Relaxed point defects in RhTaO4 (P2/c)

Each is one defect in a periodic cell, named by the atoms that it adds and removes. Nearby atoms may have rearranged, and its site needn't be the most stable one. Unless it was free, the lattice is the bulk crystal's, which may come from another functional.

One interstitial Rh atom (O64Rh17Ta16, charge +3), loosely relaxed in r2SCAN:
97
Lattice="9.2407 -5.7001 0.0691 -9.2407 -5.7001 -0.0691 -0.0395 -5.7001 -10.1314" pbc="T T T"
Rh 2.258 -8.559 -10.112
O -3.57 -9.956 -9.434
O 0.964 -9.922 -9.37
O -3.393 -12.71 -9.298
O 1.258 -12.716 -9.259
O 5.59 -9.93 -9.341
O 1.259 -6.961 -9.262
O 1.036 -15.641 -9.22
O 5.824 -12.736 -9.216
O -1.302 -14.08 -8.477
O -5.647 -11.328 -8.479
O -1.143 -11.334 -8.469
O -1.179 -5.614 -8.543
O 3.52 -11.345 -8.415
O -5.894 -8.506 -8.449
O 3.411 -8.45 -8.391
O -1.23 -8.418 -8.434
Rh -6.964 -10.005 -7.654
Rh -0.296 -15.502 -7.599
Ta -2.374 -12.708 -7.594
Ta 2.279 -12.543 -7.585
Rh -4.387 -9.801 -7.639
Rh -0.063 -9.825 -7.614
Rh 4.619 -9.825 -7.554
Ta 2.28 -7.157 -7.586
Ta -2.312 -7.008 -7.647
O 1.211 -14.205 -6.791
O 1.037 -11.346 -6.755
O -3.384 -8.377 -6.761
O 1.146 -8.449 -6.777
O 0.962 -5.627 -6.758
O -3.503 -11.313 -6.696
O 5.702 -11.333 -6.7
O 5.786 -8.416 -6.734
O -1.269 -12.735 -5.955
O -5.721 -9.941 -6.017
O -5.942 -7.015 -5.98
O -1.292 -7.009 -5.943
O 3.296 -6.958 -5.908
O -1.033 -9.928 -5.828
O 3.592 -9.92 -5.798
O -1.115 -4.255 -5.803
Rh -2.31 -8.554 -5.063
Rh 2.299 -8.557 -5.056
Rh -6.958 -8.534 -5.068
Ta -4.629 -5.715 -5.105
Ta -0.078 -11.401 -4.997
Rh 6.908 -8.572 -5.011
Ta -0.075 -5.745 -4.967
Ta 4.611 -5.752 -4.944
O 1.009 -12.89 -4.295
O -3.62 -7.199 -4.334
O 1.013 -7.203 -4.317
O 5.632 -7.199 -4.287
O -3.398 -10.088 -4.226
O 1.276 -10.127 -4.215
O 5.877 -10.115 -4.152
O 1.252 -4.422 -4.188
O -1.152 -11.466 -3.398
O -5.82 -8.674 -3.372
O -5.729 -5.755 -3.449
O -1.141 -5.766 -3.363
O -1.176 -2.96 -3.359
O -1.162 -8.668 -3.337
O 3.439 -8.65 -3.333
O 3.487 -5.745 -3.349
Ta -2.321 -9.96 -2.552
Rh -4.648 -7.267 -2.582
Ta -2.321 -4.273 -2.554
Ta 2.335 -10.016 -2.545
Rh 0.003 -7.267 -2.526
Rh 4.602 -7.255 -2.498
Ta 2.261 -4.316 -2.495
Rh -0.004 -1.555 -2.541
O -3.482 -8.667 -1.772
O 1.111 -11.446 -1.688
O 1.177 -8.672 -1.736
O 5.773 -8.661 -1.68
O -3.503 -5.766 -1.744
O 1.085 -5.756 -1.659
O 1.159 -2.949 -1.705
O 5.749 -5.766 -1.64
O -1.244 -10.088 -0.88
O -5.897 -4.423 -0.918
O -1.281 -4.415 -0.885
O -5.659 -7.205 -0.788
O -1.026 -7.2 -0.772
O 3.32 -4.427 -0.822
O -1.038 -1.5 -0.752
O 3.587 -7.191 -0.744
Ta -4.571 -5.745 -0.143
Rh -2.335 -8.556 -0.045
Rh 2.314 -8.535 -0.039
Ta 9.226 -5.756 -0.026
Ta -0.016 -5.716 -0.004
Ta 4.672 -5.702 -0.043
Rh -2.313 -2.872 -0.027

One interstitial Rh atom (O64Rh17Ta16, charge +4, atomic moments summing to 1 μB), loosely relaxed in r2SCAN:
97
Lattice="9.2407 -5.7001 0.0691 -9.2407 -5.7001 -0.0691 -0.0395 -5.7001 -10.1314" pbc="T T T"
Rh 2.256 -8.562 -10.111
O -3.591 -9.955 -9.409
O 0.961 -9.923 -9.368
O -3.391 -12.709 -9.298
O 1.263 -12.715 -9.257
O 5.601 -9.932 -9.336
O 1.258 -6.961 -9.255
O 1.059 -15.629 -9.235
O 5.832 -12.723 -9.214
O -1.29 -14.101 -8.456
O -5.676 -11.318 -8.476
O -1.148 -11.34 -8.472
O -5.907 -8.484 -8.46
O -1.146 -5.603 -8.523
O 3.53 -11.329 -8.419
O 3.42 -8.463 -8.392
O -1.241 -8.42 -8.429
Rh -6.961 -9.968 -7.655
Ta -2.305 -6.997 -7.65
Rh -0.241 -15.494 -7.601
Ta -2.38 -12.696 -7.591
Ta 2.279 -12.494 -7.586
Rh -4.446 -9.793 -7.636
Rh -0.076 -9.828 -7.617
Rh 4.633 -9.828 -7.551
Ta 2.279 -7.198 -7.586
O 1.224 -14.185 -6.78
O 1.027 -11.33 -6.751
O 1.136 -8.461 -6.776
O -3.395 -8.4 -6.781
O 0.992 -5.617 -6.762
O -3.538 -11.303 -6.715
O 5.707 -11.34 -6.697
O 5.797 -8.418 -6.74
O -1.277 -12.722 -5.957
O -5.744 -9.928 -6.003
O -5.948 -7.014 -5.983
O -1.294 -7.008 -5.942
O 3.297 -6.96 -5.915
O -1.045 -9.931 -5.833
O 3.596 -9.922 -5.801
O -1.093 -4.253 -5.828
Rh -2.325 -8.56 -5.075
Rh 2.301 -8.561 -5.058
Rh -6.964 -8.523 -5.054
Ta -4.628 -5.714 -5.099
Ta -0.084 -11.391 -4.985
Rh 6.922 -8.573 -5.021
Ta -0.074 -5.754 -4.952
Ta 4.61 -5.773 -4.93
O 1.002 -12.883 -4.288
O -3.626 -7.207 -4.334
O 1.017 -7.207 -4.323
O 5.64 -7.213 -4.292
O -3.399 -10.095 -4.229
O 1.278 -10.125 -4.216
O 5.89 -10.117 -4.16
O 1.247 -4.418 -4.186
O -1.154 -11.47 -3.388
O -5.821 -8.675 -3.368
O -1.172 -8.669 -3.355
O -5.725 -5.763 -3.446
O -1.144 -5.769 -3.362
O -1.174 -2.963 -3.362
O 3.441 -8.655 -3.34
O 3.482 -5.751 -3.349
Ta -2.321 -9.961 -2.553
Rh -4.645 -7.274 -2.576
Ta -2.322 -4.27 -2.553
Ta 2.341 -10.018 -2.546
Rh 0.001 -7.274 -2.531
Rh 4.603 -7.259 -2.503
Ta 2.256 -4.318 -2.494
Rh -0.005 -1.559 -2.536
O -3.471 -8.668 -1.753
O 1.115 -11.452 -1.689
O 1.178 -8.674 -1.741
O 5.77 -8.663 -1.676
O -3.501 -5.769 -1.744
O 1.082 -5.763 -1.662
O 1.157 -2.954 -1.699
O 5.751 -5.77 -1.65
O -1.244 -10.095 -0.877
O -5.892 -4.419 -0.92
O -1.292 -4.417 -0.877
O -5.663 -7.208 -0.783
O -1.02 -7.207 -0.772
O 3.593 -7.184 -0.751
O 3.319 -4.424 -0.821
O -1.046 -1.514 -0.745
Ta -4.572 -5.753 -0.156
Rh 2.319 -8.524 -0.053
Ta 4.678 -5.691 -0.055
Ta -0.013 -0.074 -0.109
Rh -2.319 -8.561 -0.032
Ta -0.015 -5.715 -0.01
Rh -2.327 -2.874 -0.017

One interstitial Rh atom (O64Rh17Ta16, charge +2, atomic moments summing to 1 μB), loosely relaxed in r2SCAN:
97
Lattice="9.2407 -5.7001 0.0691 -9.2407 -5.7001 -0.0691 -0.0395 -5.7001 -10.1314" pbc="T T T"
O -3.561 -9.933 -9.449
O 0.964 -9.908 -9.378
O -3.389 -12.712 -9.287
O 1.227 -12.686 -9.262
O 5.595 -9.932 -9.345
O 1.251 -6.96 -9.259
O 1.026 -15.636 -9.231
O 5.815 -12.723 -9.225
O -1.271 -14.105 -8.479
O -5.664 -11.373 -8.482
O -1.155 -11.334 -8.479
O -5.963 -8.463 -8.479
O -1.181 -5.605 -8.534
O 3.515 -11.334 -8.435
O 3.415 -8.46 -8.392
O -1.228 -8.419 -8.434
Rh -6.944 -10.006 -7.653
Ta -2.329 -7.017 -7.661
Rh -0.271 -15.512 -7.593
Ta -2.348 -12.738 -7.59
Ta 2.292 -12.54 -7.602
Rh -4.34 -9.811 -7.606
Rh -0.067 -9.832 -7.617
Rh 4.625 -9.835 -7.557
Ta 2.279 -7.171 -7.591
O 1.221 -14.214 -6.799
O 1.027 -11.351 -6.75
O 1.143 -8.462 -6.778
O 5.702 -11.335 -6.692
O -3.365 -8.356 -6.736
O 5.792 -8.447 -6.742
O 0.982 -5.64 -6.748
O -3.449 -11.455 -6.614
O -1.22 -12.767 -5.954
O -5.725 -9.918 -5.995
O -5.946 -7.004 -5.981
O -1.282 -7.005 -5.955
O 3.288 -6.96 -5.912
O -1.038 -9.932 -5.827
O 3.59 -9.922 -5.8
O -1.119 -4.25 -5.8
Rh 2.295 -8.558 -5.052
Rh -6.961 -8.532 -5.06
Rh -2.292 -8.546 -5.052
Ta -4.636 -5.714 -5.094
Ta -0.066 -11.407 -5.002
Rh 6.901 -8.564 -5.008
Ta -0.077 -5.746 -4.985
Ta 4.618 -5.733 -4.991
O 1.007 -12.886 -4.282
O -3.605 -7.188 -4.338
O 1.006 -7.205 -4.313
O 5.603 -7.196 -4.259
O -3.399 -10.077 -4.226
O 1.283 -10.13 -4.209
O 5.86 -10.102 -4.15
O 1.249 -4.42 -4.197
O -1.151 -11.474 -3.401
O -5.809 -8.677 -3.382
O -5.733 -5.758 -3.442
O -1.144 -5.757 -3.376
O -1.154 -8.674 -3.332
O 3.429 -8.657 -3.327
O 3.498 -5.754 -3.35
O -1.192 -2.962 -3.349
Ta -2.323 -9.969 -2.565
Rh -4.642 -7.266 -2.582
Ta -2.339 -4.284 -2.553
Ta 2.33 -10.016 -2.52
Rh -0.008 -7.263 -2.535
Rh 4.594 -7.26 -2.491
Ta 2.278 -4.334 -2.521
Rh -0.004 -1.559 -2.537
O -3.47 -8.667 -1.771
O 1.147 -8.676 -1.764
O 1.104 -11.454 -1.683
O 5.77 -8.662 -1.678
O -3.524 -5.762 -1.725
O 1.081 -5.753 -1.667
O 1.177 -2.955 -1.718
O 5.75 -5.774 -1.648
O -1.251 -10.089 -0.886
O -5.911 -4.411 -0.895
O -1.281 -4.397 -0.893
O -5.641 -7.19 -0.805
O -1.031 -7.189 -0.771
O 3.323 -4.409 -0.833
O -1.024 -1.488 -0.75
O 3.566 -7.175 -0.735
Ta -0.012 -11.437 -0.083
Ta -4.573 -5.722 -0.087
Ta 4.662 -5.692 -0.061
Rh -2.33 -8.557 -0.043
Rh 2.272 -8.506 -0.049
Ta -0.022 -5.695 -0.013
Rh -2.309 -2.858 -0.035
Rh 2.304 -2.842 0.008

One interstitial Ta atom (O64Rh16Ta17, charge +5), loosely relaxed in r2SCAN:
97
Lattice="9.2407 -5.7001 0.0691 -9.2407 -5.7001 -0.0691 -0.0395 -5.7001 -10.1314" pbc="T T T"
O -3.609 -9.96 -9.414
O 0.961 -9.93 -9.361
O -3.407 -12.713 -9.295
O 5.614 -9.937 -9.333
O 1.066 -15.668 -9.244
O 1.282 -12.703 -9.238
O 5.841 -12.72 -9.224
O 1.248 -6.988 -9.24
O -1.28 -14.095 -8.478
O -1.149 -11.337 -8.474
O -5.771 -11.246 -8.481
O -1.121 -5.622 -8.498
O 3.541 -11.241 -8.447
O 3.447 -8.469 -8.41
O -5.874 -8.355 -8.422
O -1.277 -8.422 -8.449
Ta -6.964 -9.848 -7.656
Rh -0.245 -15.495 -7.599
Ta -2.365 -12.704 -7.604
Ta 2.278 -12.332 -7.582
Rh -4.442 -9.794 -7.639
Rh -0.109 -9.811 -7.622
Ta 2.276 -7.275 -7.586
Ta -2.321 -7.004 -7.635
Rh 4.664 -9.811 -7.548
O 1.191 -14.054 -6.816
O 1.105 -8.466 -6.758
O -3.407 -8.393 -6.761
O 1.085 -5.545 -6.757
O -3.567 -11.324 -6.741
O 5.705 -11.336 -6.695
O 1.014 -11.24 -6.721
O 5.831 -8.422 -6.721
O -5.753 -9.967 -5.996
O -1.286 -12.719 -5.947
O 3.275 -12.702 -5.93
O -1.278 -7.012 -5.945
O 3.305 -6.987 -5.933
O -1.059 -9.937 -5.837
O 3.595 -9.93 -5.808
O -1.078 -4.26 -5.824
Rh -2.321 -8.568 -5.066
Rh -6.97 -8.517 -5.076
Ta -4.624 -5.716 -5.09
Ta -0.109 -11.392 -4.962
Rh 2.3 -8.568 -5.05
Rh 6.936 -8.588 -5.01
Ta -0.079 -5.763 -4.928
Ta 4.623 -5.804 -4.926
O 1.011 -12.879 -4.295
O -3.635 -7.22 -4.342
O 1.028 -7.209 -4.317
O 5.645 -7.239 -4.28
O -3.391 -10.116 -4.238
O 1.26 -10.118 -4.192
O -3.341 -4.436 -4.23
O 1.247 -4.414 -4.192
O -1.159 -11.487 -3.369
O -5.843 -8.683 -3.397
O -5.733 -5.773 -3.447
O -1.14 -5.792 -3.358
O 3.477 -5.767 -3.364
O -1.159 -2.981 -3.351
O -1.161 -8.683 -3.347
O 3.437 -8.673 -3.343
Ta -2.324 -9.963 -2.553
Rh -4.658 -7.287 -2.587
Ta -2.321 -4.27 -2.551
Ta 2.336 -10.04 -2.543
Rh 0.011 -7.288 -2.52
Rh 4.589 -7.274 -2.504
Ta 2.26 -4.34 -2.494
Rh 0.006 -1.574 -2.535
O -3.484 -8.68 -1.762
O 1.115 -11.466 -1.675
O 1.199 -8.681 -1.71
O 5.755 -8.679 -1.69
O -3.507 -5.792 -1.749
O 1.087 -5.774 -1.659
O 5.75 -5.786 -1.669
O 1.159 -2.972 -1.697
O -1.255 -10.115 -0.869
O -5.894 -4.415 -0.913
O -1.302 -4.436 -0.875
O -5.675 -7.209 -0.79
O -1.011 -7.22 -0.765
O 3.334 -4.418 -0.843
O -1.051 -1.54 -0.759
O 3.583 -7.179 -0.743
Ta -4.566 -5.764 -0.178
Ta 4.702 -5.693 -0.074
Ta -0.031 -0.104 -0.113
Rh -2.326 -8.568 -0.041
Rh 2.324 -8.518 -0.03
Ta -0.018 -5.72 -0.014
Rh -2.341 -2.888 -0.029
Rh 2.294 -2.868 0.011

One interstitial Ta atom (O64Rh16Ta17, charge +4, atomic moments summing to 1 μB), loosely relaxed in r2SCAN:
97
Lattice="9.2407 -5.7001 0.0691 -9.2407 -5.7001 -0.0691 -0.0395 -5.7001 -10.1314" pbc="T T T"
O -3.598 -9.938 -9.448
O 0.948 -9.919 -9.364
O -3.395 -12.712 -9.281
O 1.228 -12.686 -9.254
O 5.61 -9.94 -9.337
O 1.099 -15.666 -9.231
O 5.822 -12.712 -9.234
O 1.244 -6.986 -9.231
O -1.252 -14.114 -8.479
O -5.753 -11.293 -8.474
O -1.175 -11.331 -8.477
O 3.513 -11.234 -8.458
O -1.275 -8.413 -8.46
O -1.11 -5.616 -8.489
O 3.254 -13.979 -8.429
O 3.445 -8.47 -8.404
Ta -2.336 -6.998 -7.664
Rh -0.191 -15.5 -7.602
Ta -2.338 -12.742 -7.576
Ta 2.251 -12.336 -7.605
Ta -6.842 -9.826 -7.644
Rh -4.357 -9.827 -7.626
Rh -0.124 -9.811 -7.621
Rh 4.656 -9.825 -7.553
Ta 2.278 -7.271 -7.577
O 1.207 -14.08 -6.807
O 1.1 -8.469 -6.758
O -3.377 -8.371 -6.752
O 1.129 -5.529 -6.758
O 0.982 -11.25 -6.721
O 5.694 -11.345 -6.699
O 5.844 -8.474 -6.73
O -3.523 -11.497 -6.628
O 3.265 -12.707 -5.951
O -5.733 -9.971 -5.96
O -1.282 -7.014 -5.955
O -1.23 -12.759 -5.94
O 3.303 -6.998 -5.918
O -1.065 -9.944 -5.831
O 3.585 -9.937 -5.811
O -1.067 -4.26 -5.836
Rh -2.314 -8.563 -5.057
Rh -6.969 -8.524 -5.07
Ta -4.643 -5.729 -5.098
Ta -0.096 -11.394 -4.952
Rh 2.294 -8.573 -5.046
Rh 6.942 -8.599 -5.01
Ta -0.083 -5.767 -4.968
Ta 4.644 -5.818 -4.926
O 1.026 -12.874 -4.285
O -3.637 -7.216 -4.341
O 1.023 -7.208 -4.325
O -3.396 -10.112 -4.223
O 1.267 -10.128 -4.19
O 5.643 -7.26 -4.245
O -3.357 -4.439 -4.241
O 1.237 -4.41 -4.193
O -5.739 -5.772 -3.452
O -1.162 -11.484 -3.363
O -5.838 -8.68 -3.385
O -1.139 -5.772 -3.385
O -1.161 -8.68 -3.34
O 3.433 -8.675 -3.34
O 3.466 -5.775 -3.343
O -1.159 -2.973 -3.344
Rh -4.658 -7.281 -2.582
Ta -2.333 -4.27 -2.572
Ta -2.325 -9.96 -2.549
Ta 2.338 -10.035 -2.515
Rh -0.002 -7.275 -2.537
Rh 4.582 -7.273 -2.495
Ta 2.258 -4.348 -2.518
Rh 0.011 -1.568 -2.531
O -3.481 -8.673 -1.756
O 1.163 -8.682 -1.76
O 1.12 -11.466 -1.664
O 5.754 -8.675 -1.697
O -3.513 -5.782 -1.742
O 1.068 -5.758 -1.662
O 5.746 -5.781 -1.665
O 1.166 -2.968 -1.695
O -1.249 -10.11 -0.864
O -5.895 -4.403 -0.9
O -1.311 -4.415 -0.892
O -5.668 -7.2 -0.788
O -1.025 -7.204 -0.778
O 3.547 -7.154 -0.754
O 3.322 -4.404 -0.843
O -1.04 -1.515 -0.759
Rh 2.267 -8.491 -0.063
Ta -4.551 -5.76 -0.146
Ta 4.671 -5.679 -0.086
Ta -0.02 -0.086 -0.092
Rh -2.32 -8.567 -0.035
Ta -0.046 -5.696 -0.019
Rh -2.34 -2.869 -0.048
Rh 2.292 -2.857 0.013

O in place of one Rh atom (O65Rh15Ta16, charge -1, atomic moments summing to 1.8 μB), loosely relaxed in r2SCAN:
96
Lattice="9.2407 -5.7001 0.0691 -9.2407 -5.7001 -0.0691 -0.0395 -5.7001 -10.1314" pbc="T T T"
Rh -2.411 -8.594 -10.133
Ta 4.507 -11.43 -10.042
O 1.75 -14.668 -9.454
O 5.634 -9.926 -9.36
O 0.886 -9.804 -9.408
O -3.361 -12.722 -9.312
O 1.248 -12.42 -9.269
O -3.629 -9.954 -9.349
O 1.23 -6.957 -9.266
O 0.95 -15.691 -9.191
O 5.871 -12.686 -9.216
O -5.715 -11.323 -8.485
O -1.146 -11.297 -8.485
O -1.084 -5.654 -8.488
O -1.171 -14.146 -8.431
O 3.488 -11.312 -8.404
O -1.243 -8.419 -8.421
O 3.422 -8.412 -8.387
O -5.574 -8.33 -8.306
Ta 2.279 -12.93 -7.773
Ta -2.269 -12.749 -7.684
Rh -4.576 -9.826 -7.576
Rh -0.031 -9.815 -7.606
Rh 4.629 -9.815 -7.58
Ta 2.307 -7.053 -7.61
Ta -2.351 -7.031 -7.614
Rh -0.065 -15.563 -7.528
O 1.171 -14.158 -6.756
O -3.506 -11.386 -6.771
O 1.087 -11.362 -6.779
O -3.411 -8.424 -6.779
O 1.187 -8.422 -6.796
O 5.836 -8.422 -6.764
O 5.691 -11.334 -6.705
O 1.074 -5.649 -6.7
O -1.289 -12.687 -5.956
O 3.223 -12.665 -5.922
O -1.295 -6.979 -5.935
O 3.329 -6.965 -5.916
O -5.662 -9.862 -5.829
O -1.026 -9.887 -5.805
O 3.612 -9.879 -5.816
O -1.079 -4.207 -5.781
Ta -4.634 -11.345 -5.182
Ta 0.071 -11.348 -5.156
Ta 4.485 -11.449 -5.053
Rh -6.97 -8.524 -5.095
Rh -2.314 -8.533 -5.064
Rh 2.313 -8.538 -5.06
Rh 6.9 -8.527 -5.017
Ta -0.018 -5.709 -5.045
O -3.633 -7.18 -4.352
O 0.971 -12.879 -4.28
O 0.989 -7.201 -4.32
O 5.637 -7.181 -4.275
O -3.342 -10.105 -4.243
O 1.343 -10.13 -4.229
O 5.852 -10.098 -4.183
O 1.265 -4.405 -4.188
O -1.072 -11.46 -3.413
O -5.807 -8.653 -3.383
O -5.712 -5.755 -3.444
O -1.119 -5.739 -3.399
O 3.565 -5.742 -3.393
O -1.215 -2.955 -3.361
O -1.21 -8.679 -3.339
O 3.425 -8.626 -3.337
Ta -2.317 -10.098 -2.569
Rh -4.606 -7.267 -2.565
Rh -0.039 -7.275 -2.558
Rh 4.649 -7.257 -2.551
Ta -2.365 -4.344 -2.602
Ta 2.338 -4.339 -2.531
Rh -0.011 -1.577 -2.549
Ta 2.291 -9.936 -2.415
O -3.422 -8.698 -1.754
O 1.097 -8.689 -1.848
O 1.109 -11.472 -1.654
O 5.774 -8.693 -1.685
O -3.47 -5.794 -1.704
O 5.735 -5.777 -1.652
O 1.079 -5.738 -1.733
O 1.197 -2.979 -1.726
O -5.811 -4.484 -0.993
O -1.243 -10.129 -0.865
O -1.34 -4.394 -0.896
O -5.619 -7.22 -0.781
O -1.02 -7.189 -0.766
O 3.696 -7.101 -0.846
O 3.312 -4.392 -0.82
O -1.102 -1.576 -0.792
Ta -4.645 -5.687 -0.092
Ta 0.02 -5.673 -0.069
Ta -0.102 -0.165 -0.126
Rh -2.295 -8.57 -0.029
Rh 2.303 -2.83 0.018

O in place of one Rh atom (O65Rh15Ta16, charge -3), loosely relaxed in r2SCAN:
96
Lattice="9.2407 -5.7001 0.0691 -9.2407 -5.7001 -0.0691 -0.0395 -5.7001 -10.1314" pbc="T T T"
Ta -0.009 -11.419 -10.065
Ta -4.626 -11.344 -10.127
O 1.684 -15.894 -9.967
Ta 4.533 -11.438 -10.034
O 0.533 -15.19 -9.42
O -3.541 -9.893 -9.397
O 0.986 -9.859 -9.418
O 5.621 -9.888 -9.382
O -3.322 -12.684 -9.297
O 5.891 -12.664 -9.225
O 1.206 -12.586 -9.2
O 1.24 -6.987 -9.221
O -5.709 -11.357 -8.477
O -1.18 -11.298 -8.468
O -1.118 -5.624 -8.488
O -1.287 -14.106 -8.393
O 3.465 -11.299 -8.421
O -5.748 -8.394 -8.352
O -1.216 -8.375 -8.428
O 3.396 -8.392 -8.402
Ta 2.301 -12.86 -7.673
Rh -0.091 -15.504 -7.563
Rh -4.6 -9.813 -7.63
Rh -0.031 -9.815 -7.624
Rh 4.604 -9.81 -7.595
Ta -2.339 -6.993 -7.587
Ta -2.344 -12.723 -7.539
Ta 2.283 -7.052 -7.523
O 1.146 -14.125 -6.766
O -3.431 -8.412 -6.833
O 1.174 -8.44 -6.797
O 5.761 -8.414 -6.756
O -3.568 -11.34 -6.749
O 1.056 -11.314 -6.725
O 5.672 -11.325 -6.709
O 1.052 -5.623 -6.743
O -1.264 -12.688 -5.93
O 3.278 -12.663 -5.887
O -5.612 -9.919 -5.883
O -1.269 -6.996 -5.94
O 3.336 -6.985 -5.886
O -0.996 -9.91 -5.844
O 3.63 -9.916 -5.824
O -1.025 -4.256 -5.794
Rh -6.933 -8.561 -5.133
Rh -2.309 -8.552 -5.106
Ta 0.105 -11.342 -5.025
Rh 2.325 -8.575 -5.042
Rh 6.925 -8.57 -5.034
Ta -4.719 -5.716 -5.009
Ta 0 -5.714 -4.995
Ta 4.616 -5.697 -4.958
O -3.612 -7.201 -4.378
O 1.016 -12.916 -4.346
O 1.028 -7.222 -4.34
O 5.656 -7.204 -4.343
O -3.342 -10.098 -4.247
O 5.886 -10.113 -4.155
O 1.299 -4.428 -4.195
O 1.352 -10.117 -4.143
O -1.134 -11.456 -3.439
O -5.827 -8.676 -3.388
O -1.214 -8.682 -3.383
O 3.475 -5.751 -3.366
O -5.758 -5.75 -3.406
O -1.146 -5.731 -3.421
O -1.209 -3.016 -3.394
O 3.398 -8.709 -3.33
Rh -4.62 -7.259 -2.577
Rh -0.042 -7.249 -2.588
Rh 4.623 -7.25 -2.559
Rh -0.033 -1.58 -2.602
Ta -2.327 -10.061 -2.516
Ta -2.354 -4.343 -2.495
Ta 2.281 -4.319 -2.457
Ta 2.269 -9.935 -2.234
O 1.051 -11.524 -1.776
O -3.434 -8.661 -1.774
O 1.096 -8.612 -1.823
O 5.833 -8.611 -1.712
O -3.433 -5.832 -1.713
O 1.047 -5.727 -1.695
O 5.689 -5.741 -1.679
O 1.166 -2.939 -1.743
O -5.537 -4.407 -1.075
O -1.278 -10.125 -0.9
O -1.257 -4.359 -0.88
O -5.6 -7.152 -0.8
O -1 -7.15 -0.8
O 3.683 -7.083 -0.828
O 3.346 -4.369 -0.828
O -0.964 -1.438 -0.802
Ta -9.155 -5.668 -0.082
Rh -2.3 -8.536 -0.037
Rh -2.271 -2.799 -0.031
Rh 2.324 -2.808 0.004

O in place of one Rh atom (O65Rh15Ta16, charge -5), loosely relaxed in r2SCAN:
96
Lattice="9.2407 -5.7001 0.0691 -9.2407 -5.7001 -0.0691 -0.0395 -5.7001 -10.1314" pbc="T T T"
Ta -4.654 -11.398 -10.065
Ta 4.577 -11.446 -10.007
Ta -0.095 -5.621 -9.803
O 0.999 -15.599 -9.432
O -3.611 -9.879 -9.446
O 0.974 -9.905 -9.388
O 5.446 -9.805 -9.401
O 1.359 -6.997 -9.374
O -3.371 -12.673 -9.272
O 1.199 -12.706 -9.297
O 5.768 -12.787 -9.192
O 7.504 -11.129 -8.782
O -1.323 -14.064 -8.541
O -5.754 -11.296 -8.473
O -1.1 -11.313 -8.467
O -5.834 -8.385 -8.483
O -1.214 -8.401 -8.499
O 3.444 -11.297 -8.4
O 3.314 -8.331 -8.355
Ta -2.083 -6.897 -7.656
Ta -2.258 -12.81 -7.582
Ta 2.181 -12.819 -7.604
Rh -4.584 -9.752 -7.639
Rh -0.03 -9.802 -7.6
Rh 4.525 -9.755 -7.567
O -0.024 -6.271 -7.567
Ta 2.028 -6.896 -7.53
O -3.364 -8.341 -6.851
O -3.526 -11.303 -6.798
O 1.258 -14.088 -6.661
O 1.022 -11.324 -6.73
O 5.682 -11.301 -6.726
O 1.168 -8.417 -6.704
O 5.775 -8.399 -6.721
O 1.708 -5.429 -6.329
O -1.259 -12.717 -5.9
O 3.308 -12.681 -5.931
O 3.42 -7.106 -5.936
O -1.028 -9.918 -5.817
O 3.558 -9.89 -5.765
O -5.482 -9.807 -5.809
O -1.429 -7.01 -5.813
O -1.056 -4.214 -5.774
Ta 0.043 -5.634 -5.408
Ta 4.593 -11.413 -5.122
Rh -2.377 -8.577 -5.065
Rh -6.881 -8.533 -5.052
Ta 4.592 -5.76 -5.09
Ta -0.001 -11.392 -4.998
Rh 6.923 -8.568 -4.986
Rh 2.289 -8.523 -5.004
O -3.672 -7.191 -4.354
O 1.05 -12.867 -4.293
O 5.653 -7.185 -4.258
O 0.949 -7.129 -4.305
O -3.332 -10.198 -4.212
O 1.246 -10.088 -4.162
O 5.854 -10.11 -4.173
O 1.212 -4.354 -4.151
O -5.74 -5.729 -3.459
O -1.059 -5.729 -3.453
O -1.124 -11.458 -3.385
O 3.505 -5.757 -3.412
O -5.77 -8.667 -3.328
O -1.237 -8.664 -3.337
O 3.402 -8.687 -3.278
O -1.184 -2.963 -3.329
Rh -4.633 -7.229 -2.571
Rh -0.03 -7.242 -2.572
Ta -2.277 -4.405 -2.628
Ta 2.296 -4.326 -2.551
Ta -2.335 -10.031 -2.499
Rh 4.613 -7.275 -2.504
Rh 0.003 -1.536 -2.502
Ta 2.259 -10.094 -2.439
O -3.498 -8.659 -1.807
O 1.168 -8.655 -1.745
O 5.825 -8.679 -1.726
O 1.086 -5.754 -1.679
O -3.53 -5.727 -1.683
O 1.209 -2.95 -1.728
O 1.03 -11.422 -1.615
O 5.696 -5.753 -1.586
O -1.231 -10.046 -0.913
O -5.875 -4.4 -0.894
O -1.269 -4.377 -0.902
O -5.591 -7.172 -0.792
O -1.067 -7.151 -0.782
O 3.585 -7.174 -0.758
O 3.308 -4.485 -0.848
O -0.973 -1.414 -0.77
Rh -2.376 -8.518 -0.087
Rh -2.307 -2.808 -0.068
Rh 2.303 -8.552 -0.017
Ta -0.026 -5.678 -0.049
Rh 2.357 -2.86 0
